Relaxed structures from a DFT study of the Zr vacancy on Si/Zr-terminated C49 ZrSi2(001)

They can include metastable forms and reference structures, such as a clean host or a free molecule. Learned potentials proposed many of the starting structures, and made any amorphous part.

A slab (84 Si and 42 Zr atoms), relaxed in r2SCAN with the first 63 atoms held:
126
Lattice="12.9073 -7.4329 0 0 14.8658 0 0 0 24" pbc="T T F"
Si 7.376 -3.72 6.5
Si 11.063 -3.72 6.5
Si 1.844 -0.768 6.5
Si 5.532 -0.768 6.5
Si 9.22 -0.768 6.5
Zr 0 1.574 6.5
Zr 3.688 1.574 6.5
Zr 7.376 1.574 6.5
Zr 11.063 1.574 6.5
Si 1.844 3.713 6.5
Si 5.532 3.713 6.5
Si 9.219 3.713 6.5
Si 0 6.665 6.5
Si 3.688 6.665 6.5
Si 7.376 6.665 6.5
Si 11.063 6.665 6.5
Zr 1.844 9.007 6.5
Zr 5.532 9.007 6.5
Zr 9.219 9.007 6.5
Si 0 11.146 6.5
Si 3.688 11.146 6.5
Si 9.22 -3.713 8.333
Zr 3.688 -1.574 8.333
Zr 7.376 -1.574 8.333
Zr 11.063 -1.574 8.333
Si 1.844 0.768 8.333
Si 5.532 0.768 8.333
Si 9.22 0.768 8.333
Si 0 3.72 8.333
Si 3.688 3.72 8.333
Si 7.376 3.72 8.333
Si 11.063 3.72 8.333
Zr 1.844 5.859 8.333
Zr 5.532 5.859 8.333
Zr 9.22 5.859 8.333
Si 0 8.201 8.333
Si 3.688 8.201 8.333
Si 7.376 8.201 8.333
Si 11.063 8.201 8.333
Si 1.844 11.153 8.333
Si 5.532 11.153 8.333
Zr 0 13.291 8.333
Si 7.376 -3.72 10.166
Si 11.063 -3.72 10.166
Si 1.844 -0.768 10.166
Si 5.532 -0.768 10.166
Si 9.22 -0.768 10.166
Zr 0 1.574 10.166
Zr 3.688 1.574 10.166
Zr 7.376 1.574 10.166
Zr 11.063 1.574 10.166
Si 1.844 3.713 10.166
Si 5.532 3.713 10.166
Si 9.219 3.713 10.166
Si 0 6.665 10.166
Si 3.688 6.665 10.166
Si 7.376 6.665 10.166
Si 11.063 6.665 10.166
Zr 1.844 9.007 10.166
Zr 5.532 9.007 10.166
Zr 9.219 9.007 10.166
Si 0 11.146 10.166
Si 3.688 11.146 10.166
Si 9.22 -3.731 11.991
Zr 3.688 -1.569 12.001
Zr 7.376 -1.569 12.001
Zr 11.063 -1.569 12.001
Si 1.844 0.767 12.023
Si 5.532 0.767 12.023
Si 9.219 0.767 12.023
Si 0 3.703 11.991
Si 3.688 3.703 11.991
Si 7.376 3.703 11.991
Si 11.063 3.703 11.991
Zr 1.844 5.864 12.001
Zr 5.532 5.864 12.001
Zr 9.219 5.864 12.001
Si 0 8.2 12.023
Si 3.688 8.2 12.023
Si 7.376 8.2 12.023
Si 11.063 8.2 12.023
Si 1.844 11.135 11.991
Si 5.532 11.135 11.991
Zr 0 13.297 12.001
Si 1.844 -0.77 13.837
Si 5.532 -0.77 13.837
Si 9.219 -0.77 13.837
Si 0 6.663 13.837
Si 3.688 6.663 13.837
Si 7.376 6.663 13.837
Si 11.063 6.663 13.837
Si 7.376 -3.726 13.908
Si 11.063 -3.726 13.908
Zr 0 1.515 13.913
Zr 3.688 1.515 13.913
Zr 7.376 1.515 13.913
Zr 11.063 1.515 13.913
Si 1.844 3.707 13.908
Si 5.532 3.707 13.908
Si 9.219 3.707 13.908
Zr 1.844 8.948 13.913
Zr 5.532 8.948 13.913
Zr 9.219 8.948 13.913
Si 0 11.139 13.908
Si 3.688 11.139 13.908
Si 9.22 -3.66 15.552
Zr 3.688 -1.552 15.602
Zr 7.376 -1.552 15.602
Zr 11.063 -1.552 15.602
Si 0 3.773 15.552
Si 3.688 3.773 15.552
Si 7.376 3.773 15.552
Si 11.063 3.773 15.552
Zr 1.844 5.881 15.602
Zr 5.532 5.881 15.602
Zr 9.219 5.881 15.602
Si 1.844 11.206 15.552
Si 5.532 11.206 15.552
Zr 0 13.314 15.602
Si 1.844 0.51 15.806
Si 5.532 0.51 15.806
Si 9.22 0.51 15.806
Si 0 7.943 15.806
Si 3.688 7.943 15.806
Si 7.376 7.943 15.806
Si 11.063 7.943 15.806

A slab (84 Si and 41 Zr atoms), relaxed in r2SCAN with the first 63 atoms held:
125
Lattice="12.9073 -7.4329 0 0 14.8658 0 0 0 24" pbc="T T F"
Si 7.376 -3.72 6.5
Si 11.063 -3.72 6.5
Si 1.844 -0.768 6.5
Si 5.532 -0.768 6.5
Si 9.22 -0.768 6.5
Zr 0 1.574 6.5
Zr 3.688 1.574 6.5
Zr 7.376 1.574 6.5
Zr 11.063 1.574 6.5
Si 1.844 3.713 6.5
Si 5.532 3.713 6.5
Si 9.219 3.713 6.5
Si 0 6.665 6.5
Si 3.688 6.665 6.5
Si 7.376 6.665 6.5
Si 11.063 6.665 6.5
Zr 1.844 9.007 6.5
Zr 5.532 9.007 6.5
Zr 9.219 9.007 6.5
Si 0 11.146 6.5
Si 3.688 11.146 6.5
Si 9.22 -3.713 8.333
Zr 3.688 -1.574 8.333
Zr 7.376 -1.574 8.333
Zr 11.063 -1.574 8.333
Si 1.844 0.768 8.333
Si 5.532 0.768 8.333
Si 9.22 0.768 8.333
Si 0 3.72 8.333
Si 3.688 3.72 8.333
Si 7.376 3.72 8.333
Si 11.063 3.72 8.333
Zr 1.844 5.859 8.333
Zr 5.532 5.859 8.333
Zr 9.22 5.859 8.333
Si 0 8.201 8.333
Si 3.688 8.201 8.333
Si 7.376 8.201 8.333
Si 11.063 8.201 8.333
Si 1.844 11.153 8.333
Si 5.532 11.153 8.333
Zr 0 13.291 8.333
Si 7.376 -3.72 10.166
Si 11.063 -3.72 10.166
Si 1.844 -0.768 10.166
Si 5.532 -0.768 10.166
Si 9.22 -0.768 10.166
Zr 0 1.574 10.166
Zr 3.688 1.574 10.166
Zr 7.376 1.574 10.166
Zr 11.063 1.574 10.166
Si 1.844 3.713 10.166
Si 5.532 3.713 10.166
Si 9.219 3.713 10.166
Si 0 6.665 10.166
Si 3.688 6.665 10.166
Si 7.376 6.665 10.166
Si 11.063 6.665 10.166
Zr 1.844 9.007 10.166
Zr 5.532 9.007 10.166
Zr 9.219 9.007 10.166
Si 0 11.146 10.166
Si 3.688 11.146 10.166
Si 9.226 -3.713 11.997
Zr 3.69 -1.567 11.99
Si 9.209 0.724 12.025
Si 1.858 0.756 12.015
Si 5.53 0.772 12.006
Si 0.008 3.689 11.978
Si 3.688 3.706 11.971
Si 7.366 3.707 11.986
Si 11.057 3.727 11.968
Zr 1.812 5.869 12.022
Zr 5.521 5.866 11.997
Zr 9.209 5.874 11.994
Si 0 8.214 11.995
Si 3.687 8.195 12.014
Si 7.367 8.197 12.03
Si 11.061 8.173 12.023
Si 1.85 11.144 11.98
Si 5.535 11.137 11.985
Zr 0.003 13.303 11.991
Zr 7.418 -1.562 12.057
Zr 11.085 -1.549 12.092
Si 11.116 -3.907 13.758
Si 1.854 -0.794 13.827
Si 5.515 -0.751 13.814
Zr 11.045 1.624 13.773
Si 1.865 3.689 13.825
Si 3.666 6.649 13.822
Si 7.361 6.644 13.837
Si 11.056 6.616 13.832
Si 7.316 -3.729 13.893
Zr 0.021 1.448 13.888
Zr 3.704 1.51 13.903
Zr 7.363 1.542 13.87
Si 5.536 3.71 13.888
Si 9.199 3.711 13.938
Zr 5.501 8.937 13.925
Zr 9.218 8.944 13.936
Zr 1.862 8.987 13.865
Si 0.007 11.146 13.932
Si 3.679 11.143 13.897
Si 0.003 6.993 14.001
Si 9.265 -0.565 14.074
Si 11.719 -2.119 15.118
Si 3.672 3.751 15.527
Si 11.058 3.76 15.541
Zr 1.829 5.777 15.541
Si 1.854 11.207 15.549
Si 9.132 -3.781 15.554
Zr 7.272 -1.593 15.589
Zr 3.688 -1.548 15.592
Si 7.349 3.773 15.552
Zr 5.505 5.881 15.594
Zr 9.204 5.886 15.612
Si 5.499 11.166 15.56
Zr 0.005 13.316 15.609
Si 0.314 3.489 15.689
Si 1.861 0.499 15.794
Si 5.576 0.539 15.778
Si 3.582 7.907 15.797
Si 7.346 7.932 15.805
Si 11.07 7.912 15.792
Si 9.802 -1.636 16.354

A slab (84 Si and 41 Zr atoms), relaxed in r2SCAN with the first 63 atoms held:
125
Lattice="12.9073 -7.4329 0 0 14.8658 0 0 0 24" pbc="T T F"
Si 7.376 -3.72 6.5
Si 11.063 -3.72 6.5
Si 1.844 -0.768 6.5
Si 5.532 -0.768 6.5
Si 9.22 -0.768 6.5
Zr 0 1.574 6.5
Zr 3.688 1.574 6.5
Zr 7.376 1.574 6.5
Zr 11.063 1.574 6.5
Si 1.844 3.713 6.5
Si 5.532 3.713 6.5
Si 9.219 3.713 6.5
Si 0 6.665 6.5
Si 3.688 6.665 6.5
Si 7.376 6.665 6.5
Si 11.063 6.665 6.5
Zr 1.844 9.007 6.5
Zr 5.532 9.007 6.5
Zr 9.219 9.007 6.5
Si 0 11.146 6.5
Si 3.688 11.146 6.5
Si 9.22 -3.713 8.333
Zr 3.688 -1.574 8.333
Zr 7.376 -1.574 8.333
Zr 11.063 -1.574 8.333
Si 1.844 0.768 8.333
Si 5.532 0.768 8.333
Si 9.22 0.768 8.333
Si 0 3.72 8.333
Si 3.688 3.72 8.333
Si 7.376 3.72 8.333
Si 11.063 3.72 8.333
Zr 1.844 5.859 8.333
Zr 5.532 5.859 8.333
Zr 9.22 5.859 8.333
Si 0 8.201 8.333
Si 3.688 8.201 8.333
Si 7.376 8.201 8.333
Si 11.063 8.201 8.333
Si 1.844 11.153 8.333
Si 5.532 11.153 8.333
Zr 0 13.291 8.333
Si 7.376 -3.72 10.166
Si 11.063 -3.72 10.166
Si 1.844 -0.768 10.166
Si 5.532 -0.768 10.166
Si 9.22 -0.768 10.166
Zr 0 1.574 10.166
Zr 3.688 1.574 10.166
Zr 7.376 1.574 10.166
Zr 11.063 1.574 10.166
Si 1.844 3.713 10.166
Si 5.532 3.713 10.166
Si 9.219 3.713 10.166
Si 0 6.665 10.166
Si 3.688 6.665 10.166
Si 7.376 6.665 10.166
Si 11.063 6.665 10.166
Zr 1.844 9.007 10.166
Zr 5.532 9.007 10.166
Zr 9.219 9.007 10.166
Si 0 11.146 10.166
Si 3.688 11.146 10.166
Si 9.227 -3.738 12.008
Zr 3.692 -1.567 12.002
Zr 7.402 -1.565 12.025
Zr 11.063 -1.573 11.959
Si 1.852 0.783 12.022
Si 5.539 0.787 12.025
Si 0.016 3.696 12.034
Si 3.654 3.713 12.037
Si 7.372 3.706 11.998
Si 11.062 3.699 12.005
Zr 1.82 5.875 12.02
Zr 5.532 5.872 11.999
Zr 9.218 5.877 11.994
Si 3.675 8.214 12.011
Si 7.361 8.214 11.998
Si 11.093 8.225 12.005
Si 1.842 11.135 11.986
Si 5.516 11.138 11.981
Zr 0.005 13.3 11.997
Si 9.22 0.717 12.058
Si 12.893 0.717 12.051
Si 11.076 -3.682 13.703
Si 7.329 -3.71 13.79
Si 1.834 -0.756 13.826
Si 5.538 -0.753 13.83
Si 3.697 6.676 13.821
Si 11.067 6.696 13.83
Zr 9.219 8.935 13.797
Si 9.343 -0.848 13.936
Si 12.779 -0.843 13.926
Zr 0.012 1.535 13.895
Zr 7.384 1.525 13.914
Zr 11.054 1.504 13.929
Si 1.865 3.733 13.903
Si 5.554 3.734 13.916
Si 9.22 3.713 13.92
Si 12.896 3.696 13.925
Si 7.393 6.75 13.859
Zr 1.825 8.947 13.893
Zr 5.498 8.969 13.892
Si 3.646 11.134 13.873
Zr 3.701 1.53 13.952
Si 3.707 3.82 15.547
Si 1.839 11.196 15.547
Si 5.486 11.195 15.531
Zr 3.68 -1.553 15.582
Zr 7.338 -1.585 15.618
Si 7.379 3.792 15.554
Si 11.062 3.796 15.554
Zr 5.559 5.942 15.589
Zr 9.229 5.901 15.592
Zr 12.903 5.89 15.589
Zr 1.905 5.967 15.591
Si 1.832 0.498 15.808
Si 5.568 0.49 15.811
Si 3.675 7.992 15.776
Si 10.716 -4.527 15.856
Si 8.254 -4.395 15.931
Si 9.311 0.318 15.895
Si 12.792 0.355 15.868
Si 11.051 7.978 15.852
Si 7.463 8.061 15.883

A slab (84 Si and 41 Zr atoms), relaxed in r2SCAN with the first 63 atoms held:
125
Lattice="12.9073 -7.4329 0 0 14.8658 0 0 0 24" pbc="T T F"
Si 7.376 -3.72 6.5
Si 11.063 -3.72 6.5
Si 1.844 -0.768 6.5
Si 5.532 -0.768 6.5
Si 9.22 -0.768 6.5
Zr 0 1.574 6.5
Zr 3.688 1.574 6.5
Zr 7.376 1.574 6.5
Zr 11.063 1.574 6.5
Si 1.844 3.713 6.5
Si 5.532 3.713 6.5
Si 9.219 3.713 6.5
Si 0 6.665 6.5
Si 3.688 6.665 6.5
Si 7.376 6.665 6.5
Si 11.063 6.665 6.5
Zr 1.844 9.007 6.5
Zr 5.532 9.007 6.5
Zr 9.219 9.007 6.5
Si 0 11.146 6.5
Si 3.688 11.146 6.5
Si 9.22 -3.713 8.333
Zr 3.688 -1.574 8.333
Zr 7.376 -1.574 8.333
Zr 11.063 -1.574 8.333
Si 1.844 0.768 8.333
Si 5.532 0.768 8.333
Si 9.22 0.768 8.333
Si 0 3.72 8.333
Si 3.688 3.72 8.333
Si 7.376 3.72 8.333
Si 11.063 3.72 8.333
Zr 1.844 5.859 8.333
Zr 5.532 5.859 8.333
Zr 9.22 5.859 8.333
Si 0 8.201 8.333
Si 3.688 8.201 8.333
Si 7.376 8.201 8.333
Si 11.063 8.201 8.333
Si 1.844 11.153 8.333
Si 5.532 11.153 8.333
Zr 0 13.291 8.333
Si 7.376 -3.72 10.166
Si 11.063 -3.72 10.166
Si 1.844 -0.768 10.166
Si 5.532 -0.768 10.166
Si 9.22 -0.768 10.166
Zr 0 1.574 10.166
Zr 3.688 1.574 10.166
Zr 7.376 1.574 10.166
Zr 11.063 1.574 10.166
Si 1.844 3.713 10.166
Si 5.532 3.713 10.166
Si 9.219 3.713 10.166
Si 0 6.665 10.166
Si 3.688 6.665 10.166
Si 7.376 6.665 10.166
Si 11.063 6.665 10.166
Zr 1.844 9.007 10.166
Zr 5.532 9.007 10.166
Zr 9.219 9.007 10.166
Si 0 11.146 10.166
Si 3.688 11.146 10.166
Si 9.196 -3.746 11.996
Zr 3.686 -1.577 12.002
Zr 7.372 -1.581 12.004
Zr 11.055 -1.584 12.002
Si 1.852 0.774 12.025
Si 5.531 0.773 12.025
Si 9.22 0.776 12.017
Si 7.35 3.693 12.032
Si 11.055 3.703 11.999
Zr 5.538 5.849 12
Zr 1.845 5.871 11.986
Zr 9.225 5.864 12.005
Si 0.001 8.227 12.01
Si 3.681 8.223 12.011
Si 7.375 8.214 12.008
Si 11.066 8.205 12.032
Si 1.84 11.131 12.003
Si 5.524 11.132 11.986
Zr 0.002 13.299 12.007
Si 0.038 3.701 12.051
Si 3.676 3.711 12.055
Si 11.029 -3.724 13.677
Si 7.326 -3.744 13.842
Si 1.847 -0.778 13.827
Si 5.517 -0.766 13.828
Si 9.211 -0.763 13.822
Si 12.838 -0.735 13.808
Si 1.864 3.679 13.804
Si 3.753 6.687 13.806
Si 7.4 6.68 13.817
Zr 0.008 1.518 13.903
Zr 3.693 1.51 13.916
Zr 7.398 1.495 13.94
Zr 11.061 1.518 13.889
Si 5.553 3.692 13.892
Si 9.244 3.698 13.902
Si 11.075 6.677 13.851
Zr 1.835 8.903 13.926
Zr 5.522 8.945 13.879
Zr 9.202 8.953 13.936
Si 0.01 11.111 13.918
Si 3.67 11.109 13.919
Si 1.84 5.816 15.006
Si 7.388 3.77 15.538
Zr 10.972 -1.665 15.581
Zr 3.684 -1.574 15.59
Zr 7.348 -1.562 15.583
Si 11.07 3.756 15.559
Zr 5.641 5.877 15.572
Zr 9.222 5.869 15.583
Si 1.847 11.174 15.566
Si 5.53 11.169 15.555
Zr 0.019 13.282 15.593
Si 9.002 -3.673 15.653
Si 1.835 0.471 15.806
Si 5.511 0.498 15.805
Si 9.28 0.464 15.812
Si 7.336 7.959 15.802
Si 11.192 -4.562 15.875
Si 3.455 7.588 15.943
Si 11.087 7.897 15.904
Si 0.196 7.568 15.958

A slab (84 Si and 41 Zr atoms), relaxed in r2SCAN with the first 63 atoms held:
125
Lattice="12.9073 -7.4329 0 0 14.8658 0 0 0 24" pbc="T T F"
Si 7.376 -3.72 6.5
Si 11.063 -3.72 6.5
Si 1.844 -0.768 6.5
Si 5.532 -0.768 6.5
Si 9.22 -0.768 6.5
Zr 0 1.574 6.5
Zr 3.688 1.574 6.5
Zr 7.376 1.574 6.5
Zr 11.063 1.574 6.5
Si 1.844 3.713 6.5
Si 5.532 3.713 6.5
Si 9.219 3.713 6.5
Si 0 6.665 6.5
Si 3.688 6.665 6.5
Si 7.376 6.665 6.5
Si 11.063 6.665 6.5
Zr 1.844 9.007 6.5
Zr 5.532 9.007 6.5
Zr 9.219 9.007 6.5
Si 0 11.146 6.5
Si 3.688 11.146 6.5
Si 9.22 -3.713 8.333
Zr 3.688 -1.574 8.333
Zr 7.376 -1.574 8.333
Zr 11.063 -1.574 8.333
Si 1.844 0.768 8.333
Si 5.532 0.768 8.333
Si 9.22 0.768 8.333
Si 0 3.72 8.333
Si 3.688 3.72 8.333
Si 7.376 3.72 8.333
Si 11.063 3.72 8.333
Zr 1.844 5.859 8.333
Zr 5.532 5.859 8.333
Zr 9.22 5.859 8.333
Si 0 8.201 8.333
Si 3.688 8.201 8.333
Si 7.376 8.201 8.333
Si 11.063 8.201 8.333
Si 1.844 11.153 8.333
Si 5.532 11.153 8.333
Zr 0 13.291 8.333
Si 7.376 -3.72 10.166
Si 11.063 -3.72 10.166
Si 1.844 -0.768 10.166
Si 5.532 -0.768 10.166
Si 9.22 -0.768 10.166
Zr 0 1.574 10.166
Zr 3.688 1.574 10.166
Zr 7.376 1.574 10.166
Zr 11.063 1.574 10.166
Si 1.844 3.713 10.166
Si 5.532 3.713 10.166
Si 9.219 3.713 10.166
Si 0 6.665 10.166
Si 3.688 6.665 10.166
Si 7.376 6.665 10.166
Si 11.063 6.665 10.166
Zr 1.844 9.007 10.166
Zr 5.532 9.007 10.166
Zr 9.219 9.007 10.166
Si 0 11.146 10.166
Si 3.688 11.146 10.166
Si 9.228 -3.727 12.023
Zr 3.69 -1.573 11.999
Zr 7.401 -1.582 12.03
Zr 11.049 -1.552 12.022
Si 9.213 0.747 12.027
Si 1.855 0.776 12.024
Si 5.528 0.771 12.017
Si 12.902 0.774 12.012
Si 0.027 3.694 12.021
Si 3.665 3.697 12.034
Si 7.368 3.718 11.987
Si 11.066 3.706 11.997
Zr 1.838 5.85 12.006
Zr 5.533 5.874 11.999
Zr 9.22 5.879 11.997
Si 3.676 8.199 12.007
Si 7.362 8.212 12.003
Si 11.096 8.208 12.015
Si 1.844 11.134 11.985
Si 5.51 11.127 11.974
Zr 0.006 13.297 12.001
Si 11.093 -3.775 13.708
Si 7.301 -3.742 13.778
Si 1.841 -0.765 13.826
Si 5.533 -0.769 13.82
Si 0.047 6.671 13.821
Si 3.698 6.657 13.813
Si 11.066 6.673 13.832
Zr 9.23 8.939 13.825
Zr 0.025 1.525 13.91
Zr 11.069 1.514 13.878
Zr 7.348 1.561 13.876
Si 1.884 3.701 13.897
Si 5.548 3.733 13.911
Si 9.227 3.706 13.926
Si 12.897 3.689 13.927
Si 7.398 6.742 13.859
Zr 5.479 8.944 13.892
Zr 1.832 8.959 13.883
Si 3.632 11.124 13.858
Si 9.13 -0.551 14.028
Zr 3.712 1.513 13.959
Si 10.96 -1.611 14.998
Si 3.716 3.79 15.55
Si 7.373 3.791 15.548
Si 5.456 11.153 15.523
Zr 7.271 -1.719 15.577
Zr 3.681 -1.572 15.572
Si 11.066 3.748 15.556
Zr 1.947 5.884 15.58
Zr 5.558 5.932 15.583
Zr 9.227 5.883 15.593
Si 1.845 11.182 15.552
Zr 0.004 13.306 15.588
Si 1.845 0.482 15.81
Si 5.624 0.457 15.811
Si 3.635 7.966 15.777
Si 10.708 -4.573 15.921
Si 8.204 -4.433 15.944
Si 11.069 7.935 15.858
Si 7.439 8.043 15.891
Si 12.526 0.02 15.977

A slab (84 Si and 41 Zr atoms), relaxed in r2SCAN with the first 63 atoms held:
125
Lattice="12.9073 -7.4329 0 0 14.8658 0 0 0 24" pbc="T T F"
Si 7.376 -3.72 6.5
Si 11.063 -3.72 6.5
Si 1.844 -0.768 6.5
Si 5.532 -0.768 6.5
Si 9.22 -0.768 6.5
Zr 0 1.574 6.5
Zr 3.688 1.574 6.5
Zr 7.376 1.574 6.5
Zr 11.063 1.574 6.5
Si 1.844 3.713 6.5
Si 5.532 3.713 6.5
Si 9.219 3.713 6.5
Si 0 6.665 6.5
Si 3.688 6.665 6.5
Si 7.376 6.665 6.5
Si 11.063 6.665 6.5
Zr 1.844 9.007 6.5
Zr 5.532 9.007 6.5
Zr 9.219 9.007 6.5
Si 0 11.146 6.5
Si 3.688 11.146 6.5
Si 9.22 -3.713 8.333
Zr 3.688 -1.574 8.333
Zr 7.376 -1.574 8.333
Zr 11.063 -1.574 8.333
Si 1.844 0.768 8.333
Si 5.532 0.768 8.333
Si 9.22 0.768 8.333
Si 0 3.72 8.333
Si 3.688 3.72 8.333
Si 7.376 3.72 8.333
Si 11.063 3.72 8.333
Zr 1.844 5.859 8.333
Zr 5.532 5.859 8.333
Zr 9.22 5.859 8.333
Si 0 8.201 8.333
Si 3.688 8.201 8.333
Si 7.376 8.201 8.333
Si 11.063 8.201 8.333
Si 1.844 11.153 8.333
Si 5.532 11.153 8.333
Zr 0 13.291 8.333
Si 7.376 -3.72 10.166
Si 11.063 -3.72 10.166
Si 1.844 -0.768 10.166
Si 5.532 -0.768 10.166
Si 9.22 -0.768 10.166
Zr 0 1.574 10.166
Zr 3.688 1.574 10.166
Zr 7.376 1.574 10.166
Zr 11.063 1.574 10.166
Si 1.844 3.713 10.166
Si 5.532 3.713 10.166
Si 9.219 3.713 10.166
Si 0 6.665 10.166
Si 3.688 6.665 10.166
Si 7.376 6.665 10.166
Si 11.063 6.665 10.166
Zr 1.844 9.007 10.166
Zr 5.532 9.007 10.166
Zr 9.219 9.007 10.166
Si 0 11.146 10.166
Si 3.688 11.146 10.166
Si 9.224 -3.722 11.977
Zr 7.367 -1.569 12.002
Zr 11.074 -1.56 12.01
Zr 3.688 -1.546 12.002
Si 1.842 0.797 12.016
Si 5.531 0.794 12.015
Si 9.215 0.776 12.006
Si 0.006 3.719 11.987
Si 3.685 3.722 11.973
Si 7.378 3.71 11.981
Si 11.056 3.7 11.985
Zr 1.827 5.872 11.973
Zr 5.53 5.87 12.002
Zr 9.218 5.875 12.003
Si 7.37 8.207 12.018
Si 11.072 8.224 12.019
Si 1.842 11.122 11.995
Si 5.537 11.125 11.987
Zr 0.009 13.291 12.01
Si 12.905 0.684 12.06
Si 3.695 8.111 12.074
Si 9.214 -0.752 13.814
Si 1.844 -0.72 13.833
Si 5.525 -0.715 13.832
Si 7.366 6.68 13.829
Si 11.074 6.705 13.826
Si 3.688 11.205 13.794
Si 7.387 -3.737 13.857
Si 11.039 -3.72 13.881
Zr 7.394 1.526 13.911
Zr 11.057 1.518 13.872
Zr 0.022 1.565 13.922
Zr 3.676 1.565 13.914
Si 5.568 3.709 13.869
Si 9.246 3.708 13.893
Si 12.885 3.668 13.897
Si 1.888 3.763 13.908
Zr 1.885 8.931 13.906
Zr 5.51 8.951 13.928
Zr 9.211 8.954 13.906
Si 3.542 6.468 13.956
Si 0.08 6.72 14.029
Si 0.008 4.01 15.438
Si 9.195 -3.659 15.541
Si 3.783 3.833 15.521
Si 7.41 3.761 15.534
Zr 10.98 -1.576 15.562
Zr 3.685 -1.547 15.589
Zr 7.381 -1.516 15.576
Si 11.065 3.773 15.557
Zr 5.577 5.87 15.616
Zr 9.237 5.897 15.579
Zr 12.896 5.91 15.585
Si 1.776 11.279 15.567
Si 5.622 11.268 15.579
Si 1.85 0.539 15.81
Si 5.517 0.541 15.81
Si 9.282 0.55 15.785
Si 7.386 7.953 15.811
Si 11.058 7.977 15.8
Si 3.554 7.663 15.962
Si 3.674 9.964 15.999

A slab (84 Si and 41 Zr atoms), relaxed in r2SCAN with the first 63 atoms held:
125
Lattice="12.9073 -7.4329 0 0 14.8658 0 0 0 24" pbc="T T F"
Si 7.376 -3.72 6.5
Si 11.063 -3.72 6.5
Si 1.844 -0.768 6.5
Si 5.532 -0.768 6.5
Si 9.22 -0.768 6.5
Zr 0 1.574 6.5
Zr 3.688 1.574 6.5
Zr 7.376 1.574 6.5
Zr 11.063 1.574 6.5
Si 1.844 3.713 6.5
Si 5.532 3.713 6.5
Si 9.219 3.713 6.5
Si 0 6.665 6.5
Si 3.688 6.665 6.5
Si 7.376 6.665 6.5
Si 11.063 6.665 6.5
Zr 1.844 9.007 6.5
Zr 5.532 9.007 6.5
Zr 9.219 9.007 6.5
Si 0 11.146 6.5
Si 3.688 11.146 6.5
Si 9.22 -3.713 8.333
Zr 3.688 -1.574 8.333
Zr 7.376 -1.574 8.333
Zr 11.063 -1.574 8.333
Si 1.844 0.768 8.333
Si 5.532 0.768 8.333
Si 9.22 0.768 8.333
Si 0 3.72 8.333
Si 3.688 3.72 8.333
Si 7.376 3.72 8.333
Si 11.063 3.72 8.333
Zr 1.844 5.859 8.333
Zr 5.532 5.859 8.333
Zr 9.22 5.859 8.333
Si 0 8.201 8.333
Si 3.688 8.201 8.333
Si 7.376 8.201 8.333
Si 11.063 8.201 8.333
Si 1.844 11.153 8.333
Si 5.532 11.153 8.333
Zr 0 13.291 8.333
Si 7.376 -3.72 10.166
Si 11.063 -3.72 10.166
Si 1.844 -0.768 10.166
Si 5.532 -0.768 10.166
Si 9.22 -0.768 10.166
Zr 0 1.574 10.166
Zr 3.688 1.574 10.166
Zr 7.376 1.574 10.166
Zr 11.063 1.574 10.166
Si 1.844 3.713 10.166
Si 5.532 3.713 10.166
Si 9.219 3.713 10.166
Si 0 6.665 10.166
Si 3.688 6.665 10.166
Si 7.376 6.665 10.166
Si 11.063 6.665 10.166
Zr 1.844 9.007 10.166
Zr 5.532 9.007 10.166
Zr 9.219 9.007 10.166
Si 0 11.146 10.166
Si 3.688 11.146 10.166
Zr 1.836 5.865 11.948
Si 9.208 -3.732 12.002
Zr 3.686 -1.565 11.999
Zr 7.375 -1.569 12.004
Zr 11.082 -1.553 12.025
Si 12.905 0.722 12.049
Si 1.85 0.785 12.016
Si 5.528 0.783 12.023
Si 9.221 0.786 12.018
Si 0.018 3.705 12.016
Si 3.679 3.707 11.99
Si 7.38 3.714 11.989
Si 11.061 3.703 11.998
Zr 5.521 5.871 12.007
Zr 9.215 5.875 12.01
Si 7.376 8.21 12.017
Si 11.07 8.216 12.03
Si 1.842 11.124 12.001
Si 5.519 11.13 11.985
Zr -0.001 13.298 12.004
Si 3.684 8.129 12.059
Si 11.049 -3.694 13.687
Si 7.332 -3.735 13.841
Si 1.838 -0.759 13.826
Si 5.511 -0.739 13.829
Si 9.21 -0.749 13.829
Si 1.94 3.761 13.777
Si 7.372 6.685 13.844
Zr 0.018 1.541 13.883
Zr 7.386 1.52 13.935
Zr 11.065 1.508 13.902
Zr 3.673 1.555 13.934
Si 5.562 3.725 13.887
Si 9.233 3.715 13.911
Si 12.904 3.683 13.924
Si 0.107 6.592 13.926
Si 11.071 6.69 13.855
Zr 1.839 8.905 13.932
Zr 5.527 8.94 13.886
Zr 9.218 8.97 13.919
Si 3.682 11.117 13.909
Si 3.53 6.522 13.951
Si 3.749 3.873 15.505
Si 1.849 11.196 15.547
Si 5.533 11.178 15.548
Zr 3.677 -1.56 15.588
Zr 11.002 -1.573 15.593
Zr 7.34 -1.535 15.585
Si 7.389 3.792 15.553
Si 11.065 3.771 15.562
Zr 5.524 5.928 15.63
Zr 9.214 5.893 15.605
Zr 0.018 13.301 15.591
Si 9 -3.654 15.669
Si 1.833 0.506 15.805
Si 5.491 0.524 15.815
Si 9.236 0.502 15.803
Si 3.6 7.851 15.839
Si 7.371 7.984 15.814
Si 11.181 -4.539 15.884
Si 0.045 7.759 15.884
Si 11.1 7.924 15.897
